Relaxed surfaces of ZnCl10Mo6S14 (R3m)

Miller indices refer to the conventional cell with roughly a = 12.1 Å, c = 18.4 Å. A slab's termination, or an adsorbate's site, needn't be the most stable one. Unless it was free, the lattice is the bulk crystal's, which may come from another functional.

A (0001) slab (20 Cl, 12 Mo, 28 S and 2 Zn atoms), relaxed in r2SCAN+D4 with the first 19 atoms held:
62
Lattice="11.9927 0 0 -5.9963 10.386 0 0 0 25.0169" pbc="T T F"
Zn 0 6.924 10.107
S 0 0 10.709
Cl 2.712 1.566 10.895
Cl 9.281 1.566 10.895
Cl 5.996 7.255 10.895
Cl 0 4.869 11.096
Cl -1.779 7.951 11.096
Cl 1.779 7.951 11.096
S 5.996 1.568 11.401
S 4.356 4.409 11.401
S 7.636 4.409 11.401
S -1.589 6.006 13.616
S 1.589 6.006 13.616
S 0 8.759 13.616
Cl 0 3.112 14.139
Cl -3.301 8.83 14.139
Cl 3.301 8.83 14.139
Cl 5.996 3.462 14.161
S 0 0 14.319
S 0 1.826 7.297
S -4.415 9.473 7.297
S 4.415 9.473 7.297
Cl 3.29 1.899 7.81
Cl 8.703 1.899 7.81
Cl 5.996 6.587 7.81
Cl 0 6.924 7.909
S 5.996 3.462 7.989
Mo 1.348 0.779 8.961
Mo 10.644 0.779 8.961
S 0 2.921 9.022
Mo 5.996 8.829 8.961
S -3.466 8.925 9.022
S 3.466 8.925 9.022
S 5.996 0.59 9.629
S 3.509 4.898 9.629
S 8.484 4.898 9.629
Mo 4.65 2.685 9.75
Mo 7.342 2.685 9.75
Mo 5.996 5.016 9.75
Mo 0 5.369 15.277
Mo -1.346 7.701 15.277
Mo 1.346 7.701 15.277
S -2.515 5.472 15.364
S 2.515 5.472 15.364
S 0 9.828 15.364
S 2.498 1.442 15.947
S 9.494 1.442 15.947
S 5.996 7.501 15.947
Mo 0 1.56 16.064
Mo -4.645 9.606 16.064
Mo 4.645 9.606 16.064
Zn 5.996 3.462 16.6
S 0 6.924 17.035
Cl 0 3.789 17.206
Cl -2.715 8.492 17.206
Cl 2.715 8.492 17.206
Cl 5.996 1.365 17.458
Cl 4.18 4.511 17.458
Cl 7.813 4.511 17.458
S 1.651 0.953 17.703
S 10.342 0.953 17.703
S 5.996 8.48 17.703

A (01-12) slab (20 Cl, 12 Mo, 28 S and 2 Zn atoms), relaxed in r2SCAN+D4 with the first 23 atoms held:
62
Lattice="9.3787 0 0 0 11.9927 0 0 0 28.2697" pbc="T T F"
Mo 6.531 0 11.799
S 6.396 2.502 11.782
S 6.396 9.491 11.782
S 4.198 0 12.046
Cl 8.693 5.996 12.259
Cl 8.966 0 12.479
Zn 7.16 5.996 13.937
Cl 5.735 4.217 13.974
Cl 5.735 7.776 13.974
Cl 6.384 0 14.295
S 1.763 0 14.711
Mo 8.808 0 14.957
S 8.977 2.488 14.952
S 8.977 9.505 14.952
S 3.438 5.996 15.29
Cl 3.034 2.695 15.628
Cl 3.034 9.298 15.628
S 1.486 5.996 15.864
Cl 8.01 5.996 16.053
Mo 1.154 1.348 16.533
Mo 1.154 10.644 16.533
S 8.144 1.64 16.589
S 8.144 10.353 16.589
Cl 9.132 5.996 6.271
S 3.164 5.996 7.754
S 1.114 3.505 8.209
S 1.114 8.487 8.209
S 5.201 0 8.296
Mo 0.907 5.996 8.268
Cl 4.628 3.322 8.634
Cl 4.628 8.67 8.634
S 3.119 0 8.869
Cl 0.793 0 9.553
Mo 2.774 4.645 9.66
Mo 2.774 7.348 9.66
S 0.385 4.345 9.913
S 0.385 7.648 9.913
S 7.162 1.583 10.132
S 7.162 10.41 10.132
Mo 4.786 1.34 10.225
Mo 4.786 10.652 10.225
S 4.489 5.996 10.857
Cl 2.935 2.704 11.217
Cl 2.935 9.289 11.217
S 2.63 5.996 11.643
S 5.479 4.379 17.196
Mo 3.097 4.648 17.242
Mo 3.097 7.344 17.242
S 5.479 7.614 17.196
S 2.77 0 17.856
Cl 1.196 3.291 18.119
Cl 1.196 8.702 18.119
S 0.86 0 18.502
S 4.632 3.488 18.831
Mo 4.833 5.996 18.808
S 4.632 8.505 18.831
Cl 6.233 0 18.905
S 2.537 5.996 19.103
Zn 4.527 0 20.332
Cl 5.844 5.996 20.857
Cl 3.55 1.837 20.987
Cl 3.55 10.155 20.987

A (11-23) slab (30 Cl, 18 Mo, 42 S and 3 Zn atoms), relaxed in r2SCAN+D4 with the first 42 atoms held:
93
Lattice="9.3787 0 0 -1.7112 19.3049 0 0 0 29.3284" pbc="T T F"
Cl 7.255 10.344 11.642
S 8.144 2.178 11.714
S 4.685 7.76 11.9
S 1.727 16.952 12.085
S 2.779 4.167 12.303
S -0.225 17.161 12.621
Cl 6.299 17.229 12.796
S 0.863 4.401 12.905
S 7.265 13.56 13.043
S 3.76 19.107 13.238
Cl 4.673 11.004 13.334
Mo 1.386 18.912 13.405
Cl 6.982 4.677 13.613
Cl 1.323 13.998 13.598
S 0.052 11.154 13.722
Cl 1.206 1.206 13.751
Mo 7.097 11.244 13.951
S 4.685 1.247 14.436
S 3.76 16.145 14.392
Mo 1.386 16.401 14.383
Cl 4.023 6.957 14.565
S 7.265 8.924 14.849
Mo -0.557 13.072 14.93
S 6.433 13.364 14.876
Zn 5.449 5.286 15.177
Mo 3.109 18.228 15.36
Cl 1.323 8.976 15.554
S 0.776 18.317 15.591
Cl -0.505 15.457 15.719
Cl 4.023 3.641 15.857
Mo -0.557 10.559 15.908
Cl 5.544 18.474 15.994
S 6.433 10.308 16.066
S 2.974 15.89 16.252
S 1.727 5.777 16.437
S 1.068 12.297 16.655
S -0.225 5.985 16.973
Cl 6.299 6.054 17.148
S -0.848 12.531 17.257
S 7.265 2.385 17.395
S 3.76 7.932 17.59
Cl 2.962 19.133 17.686
Cl 7.826 2.446 7.685
S 3.185 8.958 7.763
S 1.31 9.196 8.485
Cl 1.709 12.649 8.627
S -0.474 5.521 8.789
S 5.455 10.953 8.854
Mo 3.096 10.907 9.135
S 1.668 3.07 9.328
Cl 2.972 5.962 9.259
Mo 8.758 3.169 9.652
Cl 7.144 15.056 9.9
S 5.406 8.076 10.011
Cl 4.237 17.76 10.026
Mo 3.039 8.363 10.092
S 4.778 12.503 10.108
S 8.972 0.816 10.473
Mo 1.13 4.983 10.615
S 8.106 5.253 10.644
Zn 5.512 16.154 10.902
Mo 4.834 10.153 11.027
Cl 3.02 0.867 11.179
S 2.498 10.331 11.286
Cl 1.209 7.376 11.475
Mo 1.149 2.439 11.553
Cl 4.024 14.418 11.669
Cl 4.504 12.65 17.236
Mo 1.383 7.752 17.75
Cl 1.322 2.819 17.946
Cl -0.504 9.329 18.097
S -1.63 19.225 18.063
Mo 7.104 0.037 18.277
Mo 1.37 5.241 18.745
S 2.954 9.42 18.77
Cl 1.986 15.239 18.751
S 3.758 4.944 18.874
S 5.581 16.99 19.069
S 6.454 2.149 19.222
Zn 3.446 13.484 19.19
Mo 8.835 1.861 19.261
Mo 3.108 7.088 19.702
Cl 2.055 11.849 19.947
S 0.81 7.189 19.971
Cl 8.849 4.26 20.059
Mo 7.122 18.613 20.196
S 4.758 18.292 20.36
Cl 5.076 14.262 20.491
S 2.856 4.78 20.69
Cl -0.81 16.936 20.715
S 1.096 1.064 20.973
S 8.551 1.245 21.575
Cl 4.071 7.877 21.627

A (10-14) slab (30 Cl, 18 Mo, 42 S and 3 Zn atoms), relaxed in r2SCAN+D4 with the first 48 atoms held:
93
Lattice="11.9927 0 0 0 15.2245 0 0 0 29.7252" pbc="T T F"
Cl 5.996 13.032 11.606
Cl 3.285 3.953 12.163
Cl 8.708 3.953 12.163
S 1.589 10.491 12.167
S 10.403 10.491 12.167
S 2.488 0.396 12.398
S 9.505 0.396 12.398
Mo 0 0.335 12.555
S 0 4.16 12.624
S 0 7.987 13.311
Mo 0 11.763 13.415
S 2.502 11.694 13.532
S 9.491 11.694 13.532
Cl 5.996 1.031 13.718
Zn 5.996 13.976 13.673
S 1.64 1.577 13.804
S 10.353 1.577 13.804
Cl 3.301 8.14 13.816
Cl 8.691 8.14 13.816
Mo 1.347 9.64 14.385
Mo 10.645 9.64 14.385
Cl 0 14.002 14.527
S 5.996 6.8 14.626
S 5.996 10.093 14.923
Cl 4.217 13.453 14.999
Cl 7.776 13.453 14.999
S 0 7.752 15.333
S 0 11.077 15.659
Cl 5.996 3.894 15.755
Cl 0 3.585 15.921
Mo 4.648 8.237 15.9
Mo 7.345 8.237 15.9
S 4.407 1.044 16.483
S 7.586 1.044 16.483
Cl 2.712 9.731 16.478
Cl 9.281 9.731 16.478
S 3.509 6.174 16.714
S 8.484 6.174 16.714
Mo 5.996 6.113 16.87
S 5.996 9.938 16.939
S 5.996 13.765 17.627
Mo 5.996 2.316 17.73
S 3.495 2.247 17.848
S 8.498 2.247 17.848
Zn 0 4.529 17.988
Cl 0 6.809 18.034
S 4.356 7.354 18.12
S 7.636 7.354 18.12
S 4.407 4.666 7.786
S 7.586 4.666 7.786
Cl 0 6.206 7.974
S 5.996 2.196 8.99
Mo 5.996 5.943 8.998
Cl 5.996 8.229 8.99
S 3.455 5.874 9.15
S 8.538 5.874 9.15
Cl 2.698 2.359 9.495
Cl 9.295 2.359 9.495
Cl 0 9.841 9.565
Zn 0 7.616 9.673
Mo 4.643 3.86 10.036
Mo 7.35 3.86 10.036
S 0 1.024 10.311
S 0 4.309 10.609
S 5.996 1.963 11.004
Cl 1.877 7.159 11.018
Cl 10.115 7.159 11.018
S 5.996 5.38 11.24
Cl 0 13.335 11.446
Mo 1.346 2.462 11.588
Mo 10.647 2.462 11.588
Cl 2.701 13.933 18.002
Cl 9.292 13.933 18.002
Mo 4.647 0.207 18.685
Mo 7.346 0.207 18.685
Cl 5.996 4.547 18.835
S 0 12.524 18.753
S 0 0.627 19.052
Cl 1.761 3.902 19.356
Cl 10.232 3.902 19.356
S 5.996 13.567 19.664
S 5.996 1.635 19.981
Mo 1.344 13.995 20.035
Mo 10.649 13.995 20.035
Cl 3.229 0.263 20.73
Cl 8.763 0.263 20.73
Cl 0 9.562 20.812
S 2.503 11.916 20.803
S 9.49 11.916 20.803
Mo 0 11.841 20.956
S 0 0.479 21.055
S 1.617 13.038 22.239
S 10.376 13.038 22.239

A (01-15) slab (30 Cl, 18 Mo, 42 S and 3 Zn atoms), relaxed in r2SCAN+D4 with the first 39 atoms held:
93
Lattice="11.9927 0 0 5.9963 18.4297 0 0 0 28.0358" pbc="T T F"
Cl 2.712 2.01 12.004
Cl 9.281 2.01 12.004
S 11.993 9.701 12.09
S 5.996 11.47 12.192
S 11.993 0.476 12.367
S 5.996 2.186 12.478
Cl 3.301 9.947 12.557
Cl 8.691 9.947 12.557
S 10.403 7.115 13.035
S 13.582 7.115 13.035
Zn 11.993 15.447 12.99
S 8.484 13.381 13.238
S 15.501 13.381 13.238
Mo 5.996 13.535 13.306
S 11.993 11.288 13.364
Cl 5.996 16.029 13.616
Cl 10.213 16.752 13.566
Cl 13.772 16.752 13.566
Mo 10.645 9.279 14.015
Mo 13.34 9.279 14.015
Mo 4.648 11.341 14.108
Mo 7.345 11.341 14.108
Cl 5.996 4.912 14.42
Cl 11.993 4.576 14.519
Cl 11.993 13.857 14.624
S 5.996 9.334 14.717
Mo 11.993 7.087 14.816
S 2.502 7.218 14.851
S 9.491 7.218 14.851
S 7.636 13.529 15.068
S 16.349 13.529 15.068
Cl 9.281 10.685 15.569
Cl 14.704 10.685 15.569
S 11.993 18.376 15.655
S 11.993 1.715 15.757
S 11.993 9.151 15.932
S 5.996 10.861 16.043
Cl 2.695 0.192 16.122
Cl 9.298 0.192 16.122
Cl 11.993 5.194 7.777
Cl 5.996 6.696 8.406
S 11.993 1.053 8.519
S 5.996 3.012 8.645
Cl 3.283 1.357 8.986
Cl 8.709 1.357 8.986
S 7.58 16.905 9.447
S 16.406 16.905 9.447
Zn 11.993 6.455 9.582
S 11.993 2.657 9.809
S 3.498 4.781 9.772
S 8.494 4.781 9.772
Mo 5.996 4.963 9.891
Cl 10.18 7.729 10.028
Cl 13.805 7.729 10.028
Mo 1.344 0.633 10.445
Mo 10.649 0.633 10.445
Mo 4.648 2.733 10.571
Mo 7.345 2.733 10.571
Cl 11.993 14.682 10.948
Cl 5.996 14.339 10.953
S 5.996 0.699 11.101
Mo 5.996 16.857 11.232
S 8.517 16.962 11.248
S 15.468 16.962 11.248
Cl 11.993 4.825 11.373
S 4.339 4.89 11.613
S 7.653 4.89 11.613
S 2.496 3.645 16.748
S 9.496 3.645 16.748
Zn 5.996 5.611 16.697
S 10.35 15.791 16.662
S 13.635 15.791 16.662
Mo 11.993 3.8 16.836
S 5.996 1.581 16.921
Cl 11.993 6.269 17.169
Cl 4.152 6.79 17.25
Cl 7.841 6.79 17.25
Mo 10.65 18.002 17.585
Mo 13.335 18.002 17.585
Mo 1.358 1.62 17.653
Mo 10.635 1.62 17.653
Cl 5.996 3.907 18.294
S 5.996 18.044 18.317
Mo 11.993 15.806 18.399
S 9.51 15.987 18.511
S 14.475 15.987 18.511
S 1.669 3.817 18.57
S 10.323 3.817 18.57
Cl 3.308 1.004 19.116
Cl 8.685 1.004 19.116
S 11.993 17.834 19.525
S 11.993 1.186 19.587
Cl 11.993 14.216 20.067

A (10-11) slab (20 Cl, 12 Mo, 28 S and 2 Zn atoms), relaxed in r2SCAN+D4 with the first 36 atoms held:
62
Lattice="9.3787 0 0 -1.7112 9.2213 0 0 0 32.7205" pbc="T T F"
Mo 3.097 3.471 11.783
Mo 4.82 5.543 11.783
S 8.977 0.334 11.943
S 5.471 3.25 11.912
S 2.487 5.731 11.944
Cl 3.034 0.982 12.225
Cl 7.255 6.059 12.225
Cl 1.206 3.269 13.406
Cl 4.673 7.439 13.406
S 8.144 1.026 13.651
S 4.685 3.903 13.672
S 0.052 7.755 13.676
Mo 1.154 0.794 13.836
Mo 7.097 7.942 13.836
S 2.779 0.925 15.723
S 7.265 6.32 15.723
Mo -0.557 8.262 15.885
S 0.863 1.415 16.143
S 6.433 8.115 16.143
Cl 1.323 6.699 16.32
Cl 4.023 4.453 16.401
Cl 6.982 1.993 16.637
Zn 5.449 3.268 17.729
Cl -0.505 8.219 18.397
S 1.727 4.295 18.608
S 3.76 6.739 18.608
Mo 1.386 6.646 18.846
S -0.225 4.732 18.982
S 2.974 8.579 18.982
Cl 4.023 2.139 19.104
Cl 6.299 4.875 19.104
Mo 1.386 4.894 20.894
Mo 3.109 6.966 20.894
S 3.76 4.672 21.023
S 7.265 1.757 21.054
S 0.776 7.153 21.054
Cl 6.103 2.724 7.746
Cl 1.65 6.426 8.477
Cl 9.04 0.281 8.771
Zn 7.374 1.667 9.22
S 3.454 2.873 9.465
S 5.473 5.301 9.465
Mo 3.109 5.213 9.741
S 1.493 3.293 9.912
S 4.703 7.153 9.912
Cl 5.858 0.564 10.612
Cl 8.182 3.359 10.612
Cl 1.331 2.386 21.293
Cl 5.565 7.478 21.293
Cl -0.498 4.666 22.526
Cl 2.989 8.86 22.526
S 6.484 2.407 22.796
S 2.957 5.34 22.78
S -1.587 9.118 22.802
Mo 7.145 0.103 22.923
Mo 8.87 2.177 22.923
S 1.146 2.268 24.778
S 5.647 7.681 24.778
Mo 8.867 0.425 24.967
S 6.503 0.247 25.254
S 8.611 2.782 25.254
Cl -1.316 8.893 26.985

A (10-17) slab (40 Cl, 24 Mo, 56 S and 4 Zn atoms), relaxed in r2SCAN+D4 with the first 54 atoms held:
124
Lattice="11.9927 0 0 -5.9963 25.046 0 0 0 27.8882" pbc="T T F"
S -3.495 17.756 11.58
S 3.495 17.756 11.58
S 0 12.747 11.815
S 0 0.443 12.011
Mo 4.649 15.586 12.066
Mo 7.344 15.586 12.066
Zn 0 19.98 12.112
Cl 0 9.69 12.427
Cl 5.996 9.357 12.537
Cl 0 22.218 12.55
S -1.589 6.758 12.652
S 1.589 6.758 12.652
S 5.996 13.564 12.675
S 0 15.94 12.675
S -4.356 22.741 12.728
S 4.356 22.741 12.728
Cl 5.996 19.859 12.958
S 0 4.094 13.347
Mo -1.348 13.944 13.317
Mo 1.348 13.944 13.317
Cl -1.779 19.236 13.328
Cl 1.779 19.236 13.328
S 5.996 16.783 13.569
S -2.488 11.771 13.763
S 2.488 11.771 13.763
Cl 3.301 4.158 13.871
Cl 8.691 4.158 13.871
Mo 0 11.684 13.907
Mo 0 7.795 14.1
Cl -3.285 15.315 14.144
Cl 3.285 15.315 14.144
S 2.502 7.707 14.204
S 9.491 7.707 14.204
S 5.996 2.698 14.438
S 0 15.44 14.634
Mo 1.347 5.537 14.689
Mo 10.645 5.537 14.689
Zn 5.996 9.931 14.736
Cl 0 24.687 15.05
Cl 5.996 12.169 15.173
Cl 5.996 24.354 15.16
S 0 3.514 15.298
S 5.996 5.891 15.298
S -1.589 21.754 15.275
S 1.589 21.754 15.275
S -1.64 12.691 15.352
S 1.64 12.691 15.352
Cl 0 9.81 15.581
Mo 4.648 3.894 15.941
Mo 7.345 3.894 15.941
Cl 4.217 9.187 15.952
Cl 7.776 9.187 15.952
S 0 19.091 15.971
S 0 6.733 16.192
S 4.402 1.772 7.266
S 7.591 1.772 7.266
Cl 0 3.186 7.753
S 0 24.175 8.044
Cl -3.312 24.252 8.592
Cl 3.312 24.252 8.592
Mo 5.996 2.828 8.668
S 3.45 2.733 8.823
S 8.542 2.733 8.823
Cl 5.996 5.089 8.989
S 5.996 22.804 9.193
Mo 4.644 0.602 9.349
Mo 7.349 0.602 9.349
Zn 0 4.349 9.647
Cl 5.996 19.723 9.805
Cl 0 6.555 9.861
S 4.408 16.808 10.032
S 7.585 16.808 10.032
Cl 0 19.276 10.039
S 0 23.615 9.994
S 0 0.941 10.051
S 5.996 14.158 10.715
Mo -4.646 24.001 10.691
Mo 4.646 24.001 10.691
S 5.996 1.905 10.785
Cl 1.882 3.653 10.886
Cl 10.111 3.653 10.886
S -3.508 21.816 11.139
S 3.508 21.816 11.139
Cl -2.704 14.209 11.247
Cl 2.704 14.209 11.247
Mo 5.996 21.743 11.282
Cl 3.316 0.331 11.456
Cl 8.677 0.331 11.456
Mo 5.996 17.847 11.479
S 3.497 1.71 16.381
S 8.496 1.71 16.381
Cl -3.297 19.179 16.397
Cl 3.297 19.179 16.397
Mo 5.996 1.633 16.522
Mo 0 22.804 16.715
Cl 2.722 5.26 16.762
Cl 9.27 5.26 16.762
S -2.522 22.711 16.834
S 2.522 22.711 16.834
S 5.996 17.66 16.931
S 5.996 5.397 17.245
Mo -1.351 20.558 17.302
Mo 1.351 20.558 17.302
Zn 5.996 24.804 17.491
S 5.996 20.897 17.734
Cl 0 1.954 17.895
S 0 18.553 17.942
S 4.347 2.625 17.959
S 7.646 2.625 17.959
Cl 0 24.797 18.192
Mo 4.652 18.917 18.422
Mo 7.341 18.917 18.422
Cl 5.996 14.428 18.468
Cl -4.253 23.854 18.679
Cl 4.253 23.854 18.679
S 0 21.748 18.815
S -3.493 16.745 18.869
S 3.493 16.745 18.869
Mo 5.996 16.647 19.003
Cl -2.757 20.271 19.333
Cl 2.757 20.271 19.333
S 5.996 20.454 19.689
S 4.381 17.637 20.455
S 7.611 17.637 20.455

A (10-11) slab (20 Cl, 12 Mo, 28 S and 2 Zn atoms), relaxed in r2SCAN+D4 with the first 33 atoms held:
62
Lattice="9.3787 0 0 -1.7112 9.2213 0 0 0 32.5651" pbc="T T F"
S 8.977 0.334 11.706
S 5.471 3.25 11.675
Cl 3.034 0.982 11.988
Cl 7.255 6.059 11.988
Cl 1.206 3.269 13.169
Cl 4.673 7.439 13.169
S 8.144 1.026 13.415
S 4.685 3.903 13.435
S 0.052 7.755 13.44
Mo 1.154 0.794 13.6
Mo 7.097 7.942 13.6
S 2.779 0.925 15.486
S 7.265 6.32 15.486
Mo -0.557 8.262 15.649
S 0.863 1.415 15.906
S 6.433 8.115 15.906
Cl 1.323 6.699 16.083
Cl 4.023 4.453 16.164
Cl 6.982 1.993 16.401
Zn 5.449 3.268 17.492
Cl -0.505 8.219 18.16
S 1.727 4.295 18.371
S 3.76 6.739 18.371
Mo 1.386 6.646 18.61
S -0.225 4.732 18.745
S 2.974 8.579 18.745
Cl 4.023 2.139 18.868
Cl 6.299 4.875 18.868
Mo 1.386 4.894 20.657
Mo 3.109 6.966 20.657
S 7.265 1.757 20.817
S 3.76 4.672 20.786
S 0.776 7.153 20.818
Cl 1.696 6.388 8.138
Cl 9.314 0.054 8.381
Zn 7.76 1.346 9.092
S 3.429 2.839 9.245
S 5.502 5.331 9.245
Mo 3.131 5.195 9.474
Cl 5.689 0.774 9.562
S 1.493 3.314 9.625
Cl 7.944 3.487 9.562
S 4.682 7.149 9.625
Mo 3.102 3.464 11.536
Mo 4.828 5.539 11.536
S 2.473 5.742 11.624
Cl 1.32 2.378 21.111
Cl 5.57 7.49 21.111
Cl -0.558 4.66 22.217
Cl 2.984 8.92 22.217
S 6.433 2.449 22.505
S 2.832 5.444 22.612
Mo 7.092 0.145 22.699
Mo 8.819 2.222 22.699
S -1.634 9.157 22.661
Cl 1.542 6.516 24.39
S 1.047 2.386 24.604
S 5.513 7.756 24.604
Mo 8.767 0.509 24.787
S 6.391 0.33 25.001
S 8.509 2.878 25.001
Cl -0.969 8.605 26.254

A (12-32) slab (30 Cl, 18 Mo, 42 S and 3 Zn atoms), relaxed in r2SCAN+D4 with the first 56 atoms held:
93
Lattice="14.4228 0 0 2.2254 15.061 0 0 0 29.6732" pbc="T T F"
Cl 13.36 0.5 11.848
Mo 10.697 4.615 11.835
Cl 10.471 9.92 11.847
Cl 4.739 4.927 12.245
Cl 8.252 4.878 12.181
S 15.396 9.271 12.187
S 7.734 12.516 12.323
S 12.294 12.498 12.298
S 16.174 12.517 12.324
Cl 0.892 5.07 12.434
S 8.184 8.48 12.787
S 12.439 3.465 13.032
S 6.404 7.528 13.041
Mo 14.26 11.347 13.011
Mo 6.832 14.735 13.015
S 10.652 2.536 13.211
Zn 2.886 5.73 13.303
Cl 3.26 7.979 13.322
S 8.817 13.55 13.683
S 4.918 13.565 13.703
S 13.316 13.562 13.7
S 3.44 1.723 13.828
Cl 10.629 6.134 13.835
Mo 8.169 6.406 14.193
Cl 5.507 10.541 14.178
Cl 12.718 10.058 14.545
Mo 6.832 12.588 14.647
S 5.228 1.302 14.675
S 6.404 4.996 14.964
Mo 7.049 8.718 15.008
Cl 15.586 11.242 15.128
Cl 3.26 5.146 15.475
Cl 8.374 10.786 15.475
Mo 5.711 14.901 15.462
Cl 1.041 0.103 15.808
S 8.184 4.496 15.814
Cl 11.951 0.152 15.873
S 5.082 7.723 15.926
S 8.963 7.742 15.951
S 14.946 7.742 15.951
Cl 8.103 0.295 16.061
S 0.973 3.706 16.415
Mo 7.049 6.572 16.638
Mo 14.043 9.961 16.643
S 13.615 2.753 16.669
S 7.453 13.751 16.66
S 5.666 12.822 16.838
Zn 10.097 0.955 16.93
Cl 10.471 3.204 16.949
S 1.605 8.775 17.311
S 6.104 8.788 17.327
S 12.13 8.79 17.331
Cl 3.418 1.36 17.462
S 12.877 12.009 17.455
Mo 0.958 1.632 17.82
Cl 12.718 5.766 17.805
Cl 11.609 5.129 7.252
S 12.794 2.267 8.726
Cl 11.627 10.322 8.678
S 13.712 12.339 9.312
S 15.512 13.323 9.267
Mo 11.894 4.494 9.431
Cl 2.873 10.409 9.573
Cl 7.71 10.409 9.671
Zn 9.822 11.018 9.871
S 9.968 3.334 9.985
S 13.855 3.305 10.116
S 10.672 6.523 10.232
Cl 10.062 13.258 10.198
Cl 10.518 0.281 10.529
Mo 15.398 11.2 10.577
Cl 4.1 0.195 10.852
Mo 11.841 2.314 11.019
S 12.453 6.105 11.103
S 13.615 9.797 11.295
Mo 14.258 13.504 11.38
Mo 14.048 7.798 18.265
S 14.639 11.585 18.329
S 13.634 0.158 18.598
Mo 14.26 3.938 18.632
Cl 7.538 6.03 18.834
Cl 10.456 0.215 19.057
Cl 1.179 6.005 19.084
Mo 12.904 10.11 19.068
S 3.25 14.825 19.454
S 1.725 2.932 19.641
S 12.261 2.98 19.589
Cl 10.951 10.848 20.019
Mo 14.227 1.783 20.252
S 14.616 8.977 20.293
S 12.849 8.003 20.452
S 13.373 4.01 20.955
Cl 14.592 1.179 22.45

A (01-12) slab (20 Cl, 12 Mo, 28 S and 2 Zn atoms), relaxed in r2SCAN+D4 with the first 31 atoms held:
62
Lattice="9.3787 0 0 0 11.9927 0 0 0 30.627" pbc="T T F"
S 3.76 1.589 12.177
S 3.76 10.403 12.177
Mo 1.386 1.347 12.261
Mo 1.386 10.645 12.261
S 1.068 5.996 12.889
Cl 8.873 2.712 13.164
Cl 8.873 9.281 13.164
S 8.53 5.996 13.535
Mo 3.109 0 13.835
S 2.974 2.502 13.818
S 2.974 9.491 13.818
S 0.776 0 14.082
Cl 5.271 5.996 14.295
Cl 5.544 0 14.515
Cl 2.312 4.217 16.01
Zn 3.738 5.996 15.973
Cl 2.312 7.776 16.01
Cl 2.962 0 16.332
S 7.72 0 16.747
Mo 5.386 0 16.993
S 5.554 2.488 16.988
S 5.554 9.505 16.988
S 0.016 5.996 17.326
Cl 8.99 2.695 17.664
Cl 8.99 9.298 17.664
S 7.443 5.996 17.901
Cl 4.587 5.996 18.089
Mo 7.11 1.348 18.569
S 4.722 1.64 18.625
S 4.722 10.353 18.625
Mo 7.11 10.644 18.569
Cl 6.112 5.996 7.944
Cl 7.549 0 8.12
Cl 4.377 1.831 9.212
Cl 4.377 10.161 9.212
Zn 5.691 0 9.304
S 9.351 5.996 9.693
S 7.275 3.494 9.982
Mo 7.062 5.996 10.011
S 7.275 8.499 9.982
S 1.754 0 10.312
Cl 1.314 3.299 10.658
Cl 1.314 8.694 10.658
S 9.176 0 10.905
Cl 6.473 0 11.573
S 6.413 4.336 11.604
Mo 8.808 4.646 11.559
Mo 8.808 7.347 11.559
S 6.413 7.657 11.604
S 2.05 4.341 19.187
S 2.05 7.652 19.187
Mo 9.041 4.65 19.263
Mo 9.041 7.343 19.263
S 8.747 0 19.905
Cl 7.138 3.307 20.161
Cl 7.138 8.686 20.161
S 6.825 0 20.535
Mo 1.424 5.996 20.8
S 1.205 3.517 20.855
S 1.205 8.475 20.855
S 8.505 5.996 21.134
Cl 2.416 5.996 22.893
